Relaxed crystal structures

MgNi(BO3)2 (R-3), relaxed in r2SCAN+U:
{"group": "R-3", "cell": {"a": 4.53, "c": 14.383}, "sites": [["Mg", "3a", 0, 0, 0], ["Ni", "3b", 0, 0, 0.5], ["B", "6c", 0, 0, 0.2384], ["O", "18f", -0.0204, 0.2921, 0.7568]]}
